Relaxed structures from a DFT study of these cases:
- a single Mo adatom on Cu(111)
- a 2-atom Mo cluster on Cu(111)
- a 3-atom Mo cluster on Cu(111)
- a 4-atom Mo cluster on Cu(111)
- a 5-atom Mo cluster on Cu(111)
- a 6-atom Mo cluster on Cu(111)

They can include metastable forms and reference structures, such as a clean host or a free molecule. Learned potentials proposed many of the starting structures, and made any amorphous part.

A slab (Cu64Mo, net moment 5 μB), relaxed in r2SCAN+rVV10 with the first 32 atoms held:
65
Lattice="10.0709 0 0 5.0354 8.7217 0 0 0 24.7" pbc="T T F"
Cu 1.259 0.727 2
Cu 3.777 0.727 2
Cu 6.294 0.727 2
Cu 8.812 0.727 2
Cu 2.518 2.907 2
Cu 5.035 2.907 2
Cu 7.553 2.907 2
Cu 10.071 2.907 2
Cu 3.777 5.088 2
Cu 6.294 5.088 2
Cu 8.812 5.088 2
Cu 11.33 5.088 2
Cu 5.035 7.268 2
Cu 7.553 7.268 2
Cu 10.071 7.268 2
Cu 12.589 7.268 2
Cu 2.518 1.454 4.056
Cu 5.035 1.454 4.056
Cu 7.553 1.454 4.056
Cu 10.071 1.454 4.056
Cu 3.777 3.634 4.056
Cu 6.294 3.634 4.056
Cu 8.812 3.634 4.056
Cu 11.33 3.634 4.056
Cu 5.035 5.814 4.056
Cu 7.553 5.814 4.056
Cu 10.071 5.814 4.056
Cu 12.589 5.814 4.056
Cu 6.294 7.995 4.056
Cu 8.812 7.995 4.056
Cu 11.33 7.995 4.056
Cu 13.848 7.995 4.056
Cu 0.006 0.011 6.077
Cu 5.042 0.003 6.093
Cu 1.265 2.183 6.09
Cu 3.786 2.187 6.101
Cu 6.296 2.186 6.101
Cu 8.815 2.184 6.09
Cu 2.518 4.361 6.077
Cu 5.043 4.362 6.075
Cu 7.561 4.363 6.085
Cu 10.076 4.367 6.091
Cu 3.781 6.546 6.071
Cu 6.303 6.544 6.075
Cu 8.814 6.547 6.101
Cu 11.342 6.547 6.103
Cu 7.558 8.72 6.101
Cu 12.596 8.719 6.103
Cu 1.268 0.739 8.126
Cu 3.787 0.73 8.127
Cu 6.302 0.729 8.128
Cu 8.819 0.739 8.127
Cu 2.52 2.907 8.126
Cu 7.564 2.909 8.126
Cu 10.077 2.913 8.121
Cu 3.753 5.071 8.083
Cu 6.322 5.081 8.108
Cu 8.823 5.091 8.127
Cu 11.331 5.09 8.127
Cu 5.046 7.31 8.082
Cu 10.081 7.274 8.128
Cu 5.043 2.926 8.158
Cu 7.549 7.266 8.158
Cu 12.617 7.262 8.167
Mo 4.977 5.861 10.21

A slab (Cu64Mo, net moment 5 μB), relaxed in r2SCAN+rVV10 with the first 32 atoms held:
65
Lattice="10.0709 0 0 5.0354 8.7217 0 0 0 24.7" pbc="T T F"
Cu 1.259 0.727 2
Cu 3.777 0.727 2
Cu 6.294 0.727 2
Cu 8.812 0.727 2
Cu 2.518 2.907 2
Cu 5.035 2.907 2
Cu 7.553 2.907 2
Cu 10.071 2.907 2
Cu 3.777 5.088 2
Cu 6.294 5.088 2
Cu 8.812 5.088 2
Cu 11.33 5.088 2
Cu 5.035 7.268 2
Cu 7.553 7.268 2
Cu 10.071 7.268 2
Cu 12.589 7.268 2
Cu 2.518 1.454 4.056
Cu 5.035 1.454 4.056
Cu 7.553 1.454 4.056
Cu 10.071 1.454 4.056
Cu 3.777 3.634 4.056
Cu 6.294 3.634 4.056
Cu 8.812 3.634 4.056
Cu 11.33 3.634 4.056
Cu 5.035 5.814 4.056
Cu 7.553 5.814 4.056
Cu 10.071 5.814 4.056
Cu 12.589 5.814 4.056
Cu 6.294 7.995 4.056
Cu 8.812 7.995 4.056
Cu 11.33 7.995 4.056
Cu 13.848 7.995 4.056
Cu 2.522 0.003 6.062
Cu 5.037 0 6.09
Cu 7.556 0.002 6.092
Cu 1.265 2.19 6.078
Cu 3.778 2.182 6.09
Cu 6.296 2.182 6.093
Cu 8.818 2.182 6.093
Cu 2.524 4.361 6.099
Cu 5.039 4.362 6.092
Cu 7.557 4.366 6.093
Cu 10.077 4.365 6.091
Cu 3.787 6.547 6.103
Cu 6.292 6.543 6.081
Cu 8.823 6.542 6.078
Cu 11.333 6.547 6.099
Cu 5.036 8.719 6.081
Cu 3.795 0.737 8.12
Cu 6.301 0.729 8.125
Cu 8.812 0.73 8.127
Cu 1.234 0.757 8.076
Cu 5.041 2.912 8.125
Cu 7.557 2.909 8.123
Cu 10.073 2.918 8.124
Cu 3.785 5.094 8.127
Cu 6.297 5.085 8.126
Cu 8.823 5.084 8.124
Cu 11.338 5.093 8.125
Cu 7.566 7.231 8.076
Cu 12.598 7.272 8.126
Cu 2.522 2.901 8.152
Cu 5.064 7.285 8.168
Cu 10.068 7.275 8.152
Mo 7.439 8.657 10.212

A slab (Cu64Mo, net moment 4.9 μB), relaxed in RPBE with the first 32 atoms held:
65
Lattice="10.3891 0 0 5.1946 8.9972 0 0 0 25.4805" pbc="T T F"
Cu 1.299 0.75 2.063
Cu 3.896 0.75 2.063
Cu 6.493 0.75 2.063
Cu 9.091 0.75 2.063
Cu 2.598 2.999 2.063
Cu 5.194 2.999 2.063
Cu 7.792 2.999 2.063
Cu 10.389 2.999 2.063
Cu 3.896 5.249 2.063
Cu 6.493 5.249 2.063
Cu 9.091 5.249 2.063
Cu 11.688 5.249 2.063
Cu 5.194 7.498 2.063
Cu 7.792 7.498 2.063
Cu 10.389 7.498 2.063
Cu 12.987 7.498 2.063
Cu 2.598 1.5 4.184
Cu 5.194 1.5 4.184
Cu 7.792 1.5 4.184
Cu 10.389 1.5 4.184
Cu 3.896 3.749 4.184
Cu 6.493 3.749 4.184
Cu 9.091 3.749 4.184
Cu 11.688 3.749 4.184
Cu 5.194 5.998 4.184
Cu 7.792 5.998 4.184
Cu 10.389 5.998 4.184
Cu 12.987 5.998 4.184
Cu 6.493 8.248 4.184
Cu 9.091 8.248 4.184
Cu 11.688 8.248 4.184
Cu 14.286 8.248 4.184
Cu 5.196 0 6.276
Cu 10.39 0.005 6.262
Cu 1.3 2.249 6.272
Cu 9.088 2.249 6.272
Cu 3.901 2.253 6.285
Cu 6.489 2.252 6.285
Cu 5.197 4.498 6.26
Cu 7.792 4.499 6.269
Cu 10.389 4.502 6.272
Cu 12.984 4.497 6.263
Cu 3.896 6.749 6.257
Cu 6.495 6.748 6.259
Cu 9.086 6.751 6.285
Cu 11.696 6.751 6.287
Cu 7.792 8.992 6.285
Cu 12.989 8.99 6.287
Cu 3.865 5.227 8.337
Cu 5.199 7.537 8.336
Cu 3.9 0.749 8.371
Cu 6.494 0.748 8.371
Cu 1.302 0.759 8.368
Cu 9.091 0.759 8.369
Cu 2.592 2.994 8.368
Cu 5.196 3.016 8.407
Cu 7.797 2.996 8.368
Cu 10.389 3 8.363
Cu 6.517 5.236 8.358
Cu 9.097 5.247 8.368
Cu 11.681 5.246 8.369
Cu 7.779 7.49 8.407
Cu 10.392 7.5 8.371
Cu 13.009 7.486 8.417
Mo 5.146 6.029 10.463

A slab (Cu64Mo, net moment 4.8 μB), relaxed in PBEsol with the first 32 atoms held:
65
Lattice="10.08 0 0 5.04 8.7295 0 0 0 24.7222" pbc="T T F"
Cu 1.26 0.728 2.002
Cu 3.78 0.728 2.002
Cu 6.3 0.728 2.002
Cu 8.82 0.728 2.002
Cu 2.52 2.91 2.002
Cu 5.04 2.91 2.002
Cu 7.56 2.91 2.002
Cu 10.08 2.91 2.002
Cu 3.78 5.093 2.002
Cu 6.3 5.093 2.002
Cu 8.82 5.093 2.002
Cu 11.34 5.093 2.002
Cu 5.04 7.275 2.002
Cu 7.56 7.275 2.002
Cu 10.08 7.275 2.002
Cu 12.6 7.275 2.002
Cu 2.52 1.455 4.06
Cu 5.04 1.455 4.06
Cu 7.56 1.455 4.06
Cu 10.08 1.455 4.06
Cu 3.78 3.637 4.06
Cu 6.3 3.637 4.06
Cu 8.82 3.637 4.06
Cu 11.34 3.637 4.06
Cu 5.04 5.819 4.06
Cu 7.56 5.819 4.06
Cu 10.08 5.819 4.06
Cu 12.6 5.819 4.06
Cu 6.3 8.002 4.06
Cu 8.82 8.002 4.06
Cu 11.34 8.002 4.06
Cu 13.861 8.002 4.06
Cu 5.041 0 6.096
Cu 10.081 0.009 6.078
Cu 1.262 2.182 6.093
Cu 3.785 2.186 6.106
Cu 6.296 2.185 6.106
Cu 8.817 2.182 6.093
Cu 5.042 4.363 6.078
Cu 7.564 4.363 6.084
Cu 10.08 4.368 6.093
Cu 12.593 4.361 6.078
Cu 6.303 6.547 6.078
Cu 13.859 6.548 6.076
Cu 8.816 6.55 6.106
Cu 11.348 6.55 6.108
Cu 7.56 8.724 6.106
Cu 12.602 8.722 6.108
Cu 1.263 0.737 8.128
Cu 3.784 0.726 8.13
Cu 6.3 0.726 8.13
Cu 8.82 0.736 8.13
Cu 2.514 2.904 8.128
Cu 7.565 2.906 8.129
Cu 10.08 2.911 8.121
Cu 3.743 5.067 8.086
Cu 6.33 5.075 8.104
Cu 8.826 5.091 8.129
Cu 11.333 5.09 8.13
Cu 5.044 7.321 8.085
Cu 10.082 7.277 8.13
Cu 5.041 2.928 8.17
Cu 7.545 7.266 8.17
Cu 12.623 7.262 8.179
Mo 4.999 5.846 10.116

A slab (Cu64Mo2), relaxed in r2SCAN+rVV10 with the first 32 atoms held:
66
Lattice="10.0709 0 0 5.0354 8.7217 0 0 0 24.7" pbc="T T F"
Cu 1.259 0.727 2
Cu 3.777 0.727 2
Cu 6.294 0.727 2
Cu 8.812 0.727 2
Cu 2.518 2.907 2
Cu 5.035 2.907 2
Cu 7.553 2.907 2
Cu 10.071 2.907 2
Cu 3.777 5.088 2
Cu 6.294 5.088 2
Cu 8.812 5.088 2
Cu 11.33 5.088 2
Cu 5.035 7.268 2
Cu 7.553 7.268 2
Cu 10.071 7.268 2
Cu 12.589 7.268 2
Cu 2.518 1.454 4.056
Cu 5.035 1.454 4.056
Cu 7.553 1.454 4.056
Cu 10.071 1.454 4.056
Cu 3.777 3.634 4.056
Cu 6.294 3.634 4.056
Cu 8.812 3.634 4.056
Cu 11.33 3.634 4.056
Cu 5.035 5.814 4.056
Cu 7.553 5.814 4.056
Cu 10.071 5.814 4.056
Cu 12.589 5.814 4.056
Cu 6.294 7.995 4.056
Cu 8.812 7.995 4.056
Cu 11.33 7.995 4.056
Cu 13.848 7.995 4.056
Cu 0.024 0.001 6.107
Cu 2.54 0.026 6.069
Cu 5.055 0.01 6.098
Cu 7.575 0.005 6.104
Cu 1.273 2.181 6.097
Cu 3.799 2.202 6.101
Cu 6.309 2.196 6.107
Cu 8.829 2.186 6.09
Cu 5.061 4.371 6.075
Cu 7.574 4.373 6.093
Cu 10.079 4.37 6.098
Cu 12.584 4.358 6.056
Cu 8.845 6.545 6.071
Cu 11.36 6.549 6.1
Cu 3.805 6.559 6.083
Cu 6.311 6.55 6.081
Cu 3.722 5.062 8.029
Cu 7.65 7.33 8.037
Cu 6.322 0.743 8.131
Cu 8.833 0.745 8.13
Cu 3.819 0.763 8.128
Cu 2.518 2.905 8.127
Cu 7.586 2.907 8.13
Cu 10.086 2.916 8.124
Cu 6.342 5.061 8.118
Cu 11.325 5.091 8.126
Cu 10.122 7.288 8.13
Cu 1.293 0.724 8.155
Cu 5.048 2.944 8.168
Cu 8.825 5.122 8.162
Cu 5.051 7.299 8.175
Cu 12.626 7.266 8.159
Mo 4.856 5.587 10.229
Mo 6.622 6.602 10.233

A slab (Cu64Mo2), relaxed in RPBE with the first 32 atoms held:
66
Lattice="10.3891 0 0 5.1946 8.9972 0 0 0 25.4805" pbc="T T F"
Cu 1.299 0.75 2.063
Cu 3.896 0.75 2.063
Cu 6.493 0.75 2.063
Cu 9.091 0.75 2.063
Cu 2.598 2.999 2.063
Cu 5.194 2.999 2.063
Cu 7.792 2.999 2.063
Cu 10.389 2.999 2.063
Cu 3.896 5.249 2.063
Cu 6.493 5.249 2.063
Cu 9.091 5.249 2.063
Cu 11.688 5.249 2.063
Cu 5.194 7.498 2.063
Cu 7.792 7.498 2.063
Cu 10.389 7.498 2.063
Cu 12.987 7.498 2.063
Cu 2.598 1.5 4.184
Cu 5.194 1.5 4.184
Cu 7.792 1.5 4.184
Cu 10.389 1.5 4.184
Cu 3.896 3.749 4.184
Cu 6.493 3.749 4.184
Cu 9.091 3.749 4.184
Cu 11.688 3.749 4.184
Cu 5.194 5.998 4.184
Cu 7.792 5.998 4.184
Cu 10.389 5.998 4.184
Cu 12.987 5.998 4.184
Cu 6.493 8.248 4.184
Cu 9.091 8.248 4.184
Cu 11.688 8.248 4.184
Cu 14.286 8.248 4.184
Cu 12.968 4.489 6.243
Cu 2.6 0.013 6.256
Cu 5.195 0.001 6.279
Cu 1.293 2.239 6.279
Cu 9.088 2.247 6.27
Cu 3.899 2.262 6.282
Cu 6.488 2.255 6.288
Cu 5.205 4.504 6.266
Cu 7.787 4.505 6.286
Cu 10.377 4.499 6.279
Cu 6.488 6.745 6.27
Cu 9.102 6.744 6.256
Cu 11.7 6.745 6.281
Cu 3.907 6.756 6.269
Cu 5.198 8.986 6.291
Cu 12.989 8.991 6.287
Cu 3.828 5.212 8.285
Cu 7.867 7.544 8.291
Cu 1.315 0.735 8.401
Cu 3.92 0.775 8.365
Cu 6.5 0.754 8.372
Cu 9.087 0.765 8.368
Cu 2.578 2.985 8.364
Cu 5.188 3.024 8.408
Cu 7.806 2.985 8.368
Cu 10.386 2.998 8.363
Cu 6.523 5.21 8.404
Cu 11.664 5.24 8.363
Cu 9.084 5.272 8.405
Cu 5.181 7.535 8.427
Cu 10.421 7.507 8.366
Cu 13.004 7.482 8.404
Mo 4.995 5.84 10.521
Mo 6.739 6.846 10.523

A slab (Cu64Mo2), relaxed in PBEsol with the first 32 atoms held:
66
Lattice="10.08 0 0 5.04 8.7295 0 0 0 24.7222" pbc="T T F"
Cu 1.26 0.728 2.002
Cu 3.78 0.728 2.002
Cu 6.3 0.728 2.002
Cu 8.82 0.728 2.002
Cu 2.52 2.91 2.002
Cu 5.04 2.91 2.002
Cu 7.56 2.91 2.002
Cu 10.08 2.91 2.002
Cu 3.78 5.093 2.002
Cu 6.3 5.093 2.002
Cu 8.82 5.093 2.002
Cu 11.34 5.093 2.002
Cu 5.04 7.275 2.002
Cu 7.56 7.275 2.002
Cu 10.08 7.275 2.002
Cu 12.6 7.275 2.002
Cu 2.52 1.455 4.06
Cu 5.04 1.455 4.06
Cu 7.56 1.455 4.06
Cu 10.08 1.455 4.06
Cu 3.78 3.637 4.06
Cu 6.3 3.637 4.06
Cu 8.82 3.637 4.06
Cu 11.34 3.637 4.06
Cu 5.04 5.819 4.06
Cu 7.56 5.819 4.06
Cu 10.08 5.819 4.06
Cu 12.6 5.819 4.06
Cu 6.3 8.002 4.06
Cu 8.82 8.002 4.06
Cu 11.34 8.002 4.06
Cu 13.861 8.002 4.06
Cu 2.522 0.017 6.073
Cu 5.04 0 6.101
Cu 1.253 2.172 6.101
Cu 3.781 2.195 6.104
Cu 6.293 2.189 6.111
Cu 8.816 2.178 6.093
Cu 5.046 4.365 6.08
Cu 7.561 4.367 6.098
Cu 10.067 4.364 6.102
Cu 12.576 4.352 6.06
Cu 6.295 6.546 6.089
Cu 8.833 6.541 6.076
Cu 11.35 6.544 6.103
Cu 3.789 6.556 6.088
Cu 5.044 8.719 6.113
Cu 12.601 8.724 6.108
Cu 3.703 5.055 8.034
Cu 7.64 7.329 8.042
Cu 6.306 0.732 8.134
Cu 8.818 0.738 8.132
Cu 3.804 0.756 8.13
Cu 2.499 2.896 8.129
Cu 7.574 2.895 8.133
Cu 10.075 2.908 8.126
Cu 6.333 5.046 8.128
Cu 11.313 5.085 8.128
Cu 10.112 7.285 8.132
Cu 1.274 0.715 8.162
Cu 5.031 2.937 8.177
Cu 8.812 5.117 8.172
Cu 5.031 7.305 8.191
Cu 12.617 7.261 8.165
Mo 4.862 5.599 10.194
Mo 6.588 6.591 10.196

A slab (Cu64Mo3), relaxed in r2SCAN+rVV10 with the first 32 atoms held:
67
Lattice="10.0709 0 0 5.0354 8.7217 0 0 0 24.7" pbc="T T F"
Cu 1.259 0.727 2
Cu 3.777 0.727 2
Cu 6.294 0.727 2
Cu 8.812 0.727 2
Cu 2.518 2.907 2
Cu 5.035 2.907 2
Cu 7.553 2.907 2
Cu 10.071 2.907 2
Cu 3.777 5.088 2
Cu 6.294 5.088 2
Cu 8.812 5.088 2
Cu 11.33 5.088 2
Cu 5.035 7.268 2
Cu 7.553 7.268 2
Cu 10.071 7.268 2
Cu 12.589 7.268 2
Cu 2.518 1.454 4.056
Cu 5.035 1.454 4.056
Cu 7.553 1.454 4.056
Cu 10.071 1.454 4.056
Cu 3.777 3.634 4.056
Cu 6.294 3.634 4.056
Cu 8.812 3.634 4.056
Cu 11.33 3.634 4.056
Cu 5.035 5.814 4.056
Cu 7.553 5.814 4.056
Cu 10.071 5.814 4.056
Cu 12.589 5.814 4.056
Cu 6.294 7.995 4.056
Cu 8.812 7.995 4.056
Cu 11.33 7.995 4.056
Cu 13.848 7.995 4.056
Cu 2.533 0.025 6.056
Cu 5.03 0.026 6.097
Cu 7.559 0.006 6.108
Cu 3.779 2.17 6.118
Cu 6.311 2.196 6.108
Cu 8.832 2.182 6.108
Cu 11.334 2.216 6.064
Cu 5.029 4.344 6.065
Cu 2.531 4.368 6.106
Cu 7.593 4.375 6.095
Cu 10.076 4.387 6.118
Cu 3.811 6.548 6.118
Cu 6.29 6.54 6.056
Cu 8.841 6.538 6.056
Cu 11.373 6.544 6.065
Cu 5.043 8.704 6.096
Cu 1.226 0.818 8.036
Cu 6.261 5.013 8.035
Cu 7.568 7.275 7.962
Cu 10.181 7.276 8.036
Cu 6.307 0.737 8.149
Cu 8.826 0.732 8.149
Cu 2.524 2.916 8.147
Cu 5.026 2.876 8.135
Cu 7.571 2.917 8.149
Cu 10.065 2.956 8.136
Cu 3.795 5.088 8.146
Cu 11.35 5.103 8.147
Cu 12.649 7.274 8.135
Cu 3.767 0.7 8.284
Cu 8.81 5.134 8.283
Cu 5.092 7.272 8.283
Mo 6.905 6.135 10.199
Mo 8.883 7.269 10.199
Mo 6.913 8.413 10.198

A slab (Cu64Mo3), relaxed in RPBE with the first 32 atoms held:
67
Lattice="10.3891 0 0 5.1946 8.9972 0 0 0 25.4805" pbc="T T F"
Cu 1.299 0.75 2.063
Cu 3.896 0.75 2.063
Cu 6.493 0.75 2.063
Cu 9.091 0.75 2.063
Cu 2.598 2.999 2.063
Cu 5.194 2.999 2.063
Cu 7.792 2.999 2.063
Cu 10.389 2.999 2.063
Cu 3.896 5.249 2.063
Cu 6.493 5.249 2.063
Cu 9.091 5.249 2.063
Cu 11.688 5.249 2.063
Cu 5.194 7.498 2.063
Cu 7.792 7.498 2.063
Cu 10.389 7.498 2.063
Cu 12.987 7.498 2.063
Cu 2.598 1.5 4.184
Cu 5.194 1.5 4.184
Cu 7.792 1.5 4.184
Cu 10.389 1.5 4.184
Cu 3.896 3.749 4.184
Cu 6.493 3.749 4.184
Cu 9.091 3.749 4.184
Cu 11.688 3.749 4.184
Cu 5.194 5.998 4.184
Cu 7.792 5.998 4.184
Cu 10.389 5.998 4.184
Cu 12.987 5.998 4.184
Cu 6.493 8.248 4.184
Cu 9.091 8.248 4.184
Cu 11.688 8.248 4.184
Cu 14.286 8.248 4.184
Cu 2.597 0.017 6.244
Cu 6.477 6.74 6.244
Cu 9.104 6.738 6.244
Cu 5.173 0.016 6.285
Cu 3.883 2.227 6.305
Cu 9.094 2.244 6.291
Cu 6.494 2.255 6.291
Cu 11.675 2.275 6.252
Cu 2.596 4.498 6.288
Cu 5.177 4.475 6.252
Cu 7.815 4.508 6.285
Cu 10.375 4.52 6.305
Cu 3.92 6.748 6.305
Cu 11.715 6.744 6.252
Cu 5.19 8.971 6.285
Cu 12.979 8.995 6.291
Cu 7.791 7.497 8.211
Cu 1.251 0.832 8.292
Cu 6.443 5.167 8.293
Cu 10.483 7.495 8.292
Cu 6.49 0.75 8.391
Cu 9.09 0.747 8.391
Cu 2.587 2.999 8.388
Cu 5.168 2.958 8.377
Cu 7.792 3 8.391
Cu 10.365 3.041 8.377
Cu 3.898 5.239 8.388
Cu 11.692 5.255 8.388
Cu 13.033 7.496 8.377
Cu 3.867 0.71 8.56
Cu 9.069 5.291 8.56
Cu 5.24 7.493 8.56
Mo 7.124 6.35 10.497
Mo 9.117 7.493 10.496
Mo 7.131 8.648 10.496

A slab (Cu64Mo3), relaxed in PBEsol with the first 32 atoms held:
67
Lattice="10.08 0 0 5.04 8.7295 0 0 0 24.7222" pbc="T T F"
Cu 1.26 0.728 2.002
Cu 3.78 0.728 2.002
Cu 6.3 0.728 2.002
Cu 8.82 0.728 2.002
Cu 2.52 2.91 2.002
Cu 5.04 2.91 2.002
Cu 7.56 2.91 2.002
Cu 10.08 2.91 2.002
Cu 3.78 5.093 2.002
Cu 6.3 5.093 2.002
Cu 8.82 5.093 2.002
Cu 11.34 5.093 2.002
Cu 5.04 7.275 2.002
Cu 7.56 7.275 2.002
Cu 10.08 7.275 2.002
Cu 12.6 7.275 2.002
Cu 2.52 1.455 4.06
Cu 5.04 1.455 4.06
Cu 7.56 1.455 4.06
Cu 10.08 1.455 4.06
Cu 3.78 3.637 4.06
Cu 6.3 3.637 4.06
Cu 8.82 3.637 4.06
Cu 11.34 3.637 4.06
Cu 5.04 5.819 4.06
Cu 7.56 5.819 4.06
Cu 10.08 5.819 4.06
Cu 12.6 5.819 4.06
Cu 6.3 8.002 4.06
Cu 8.82 8.002 4.06
Cu 11.34 8.002 4.06
Cu 13.861 8.002 4.06
Cu 2.517 0.018 6.062
Cu 5.017 0.016 6.101
Cu 3.764 2.162 6.124
Cu 6.297 2.187 6.112
Cu 8.82 2.174 6.112
Cu 11.324 2.21 6.068
Cu 5.015 4.338 6.069
Cu 7.58 4.369 6.102
Cu 10.065 4.381 6.124
Cu 12.595 4.362 6.111
Cu 3.797 6.544 6.124
Cu 6.278 6.536 6.062
Cu 8.832 6.534 6.062
Cu 11.367 6.539 6.068
Cu 5.029 8.702 6.102
Cu 12.588 8.726 6.112
Cu 1.206 0.812 8.04
Cu 6.245 5.003 8.041
Cu 7.555 7.272 7.966
Cu 10.176 7.272 8.041
Cu 5.01 2.866 8.14
Cu 10.052 2.95 8.14
Cu 12.644 7.271 8.14
Cu 6.294 0.726 8.154
Cu 8.815 0.723 8.154
Cu 2.506 2.909 8.151
Cu 7.557 2.908 8.154
Cu 3.779 5.081 8.151
Cu 11.341 5.097 8.151
Cu 3.75 0.69 8.3
Cu 8.797 5.129 8.3
Cu 5.079 7.268 8.301
Mo 6.892 6.138 10.187
Mo 8.871 7.267 10.187
Mo 6.903 8.417 10.187

A slab (Cu64Mo4, net moment 0.2 μB), relaxed in r2SCAN+rVV10 with the first 32 atoms held:
68
Lattice="10.0709 0 0 5.0354 8.7217 0 0 0 24.7" pbc="T T F"
Cu 1.259 0.727 2
Cu 3.777 0.727 2
Cu 6.294 0.727 2
Cu 8.812 0.727 2
Cu 2.518 2.907 2
Cu 5.035 2.907 2
Cu 7.553 2.907 2
Cu 10.071 2.907 2
Cu 3.777 5.088 2
Cu 6.294 5.088 2
Cu 8.812 5.088 2
Cu 11.33 5.088 2
Cu 5.035 7.268 2
Cu 7.553 7.268 2
Cu 10.071 7.268 2
Cu 12.589 7.268 2
Cu 2.518 1.454 4.056
Cu 5.035 1.454 4.056
Cu 7.553 1.454 4.056
Cu 10.071 1.454 4.056
Cu 3.777 3.634 4.056
Cu 6.294 3.634 4.056
Cu 8.812 3.634 4.056
Cu 11.33 3.634 4.056
Cu 5.035 5.814 4.056
Cu 7.553 5.814 4.056
Cu 10.071 5.814 4.056
Cu 12.589 5.814 4.056
Cu 6.294 7.995 4.056
Cu 8.812 7.995 4.056
Cu 11.33 7.995 4.056
Cu 13.848 7.995 4.056
Cu 0.022 0.001 6.075
Cu 2.531 0.01 6.094
Cu 3.768 2.184 6.082
Cu 6.285 2.175 6.065
Cu 8.815 2.183 6.079
Cu 11.323 2.191 6.113
Cu 2.53 4.367 6.12
Cu 5.042 4.37 6.079
Cu 7.557 4.365 6.073
Cu 10.071 4.358 6.113
Cu 3.789 6.547 6.101
Cu 8.82 6.537 6.105
Cu 11.339 6.547 6.119
Cu 6.308 6.559 6.077
Cu 10.071 8.717 6.083
Cu 12.6 8.72 6.074
Cu 1.292 0.731 8.132
Cu 6.319 0.659 8.087
Cu 8.873 0.692 8.089
Cu 4.979 2.948 8.087
Cu 7.527 2.902 8.055
Cu 6.307 5.154 8.097
Cu 5.066 7.282 8.14
Cu 7.577 7.299 8.13
Cu 3.806 0.742 8.156
Cu 2.507 2.911 8.156
Cu 10.067 2.896 8.201
Cu 3.799 5.111 8.166
Cu 8.814 5.108 8.169
Cu 11.332 5.086 8.159
Cu 10.078 7.268 8.155
Cu 12.622 7.263 8.159
Mo 7.722 1.449 10.275
Mo 5.408 1.644 10.274
Mo 8.591 3.585 10.323
Mo 6.286 3.78 10.283

A slab (Cu64Mo4, net moment 0.2 μB), relaxed in r2SCAN+rVV10 with the first 32 atoms held:
68
Lattice="10.0709 0 0 5.0354 8.7217 0 0 0 24.7" pbc="T T F"
Cu 1.259 0.727 2
Cu 3.777 0.727 2
Cu 6.294 0.727 2
Cu 8.812 0.727 2
Cu 2.518 2.907 2
Cu 5.035 2.907 2
Cu 7.553 2.907 2
Cu 10.071 2.907 2
Cu 3.777 5.088 2
Cu 6.294 5.088 2
Cu 8.812 5.088 2
Cu 11.33 5.088 2
Cu 5.035 7.268 2
Cu 7.553 7.268 2
Cu 10.071 7.268 2
Cu 12.589 7.268 2
Cu 2.518 1.454 4.056
Cu 5.035 1.454 4.056
Cu 7.553 1.454 4.056
Cu 10.071 1.454 4.056
Cu 3.777 3.634 4.056
Cu 6.294 3.634 4.056
Cu 8.812 3.634 4.056
Cu 11.33 3.634 4.056
Cu 5.035 5.814 4.056
Cu 7.553 5.814 4.056
Cu 10.071 5.814 4.056
Cu 12.589 5.814 4.056
Cu 6.294 7.995 4.056
Cu 8.812 7.995 4.056
Cu 11.33 7.995 4.056
Cu 13.848 7.995 4.056
Cu 0.005 0.008 6.063
Cu 3.772 2.183 6.102
Cu 6.3 2.172 6.107
Cu 8.809 2.196 6.08
Cu 11.324 2.195 6.078
Cu 5.042 4.354 6.083
Cu 7.541 4.363 6.109
Cu 10.059 4.369 6.114
Cu 12.576 4.36 6.081
Cu 3.772 6.533 6.069
Cu 6.296 6.538 6.087
Cu 8.803 6.548 6.107
Cu 11.317 6.537 6.083
Cu 7.564 8.718 6.08
Cu 10.08 8.72 6.106
Cu 12.597 8.714 6.089
Cu 3.801 0.728 8.133
Cu 1.307 0.768 8.081
Cu 8.826 0.798 8.092
Cu 2.521 2.901 8.14
Cu 5.045 2.885 8.133
Cu 3.761 5.027 8.094
Cu 12.532 7.226 8.105
Cu 5.002 7.292 8.056
Cu 10.049 7.265 8.146
Cu 6.32 0.709 8.172
Cu 7.544 2.92 8.152
Cu 10.081 2.92 8.154
Cu 6.269 5.083 8.178
Cu 8.789 5.099 8.161
Cu 11.324 5.073 8.156
Cu 7.544 7.293 8.174
Mo 0.189 0.038 10.28
Mo 3.854 6.393 10.285
Mo 6.15 6.643 10.321
Mo 12.997 8.512 10.296
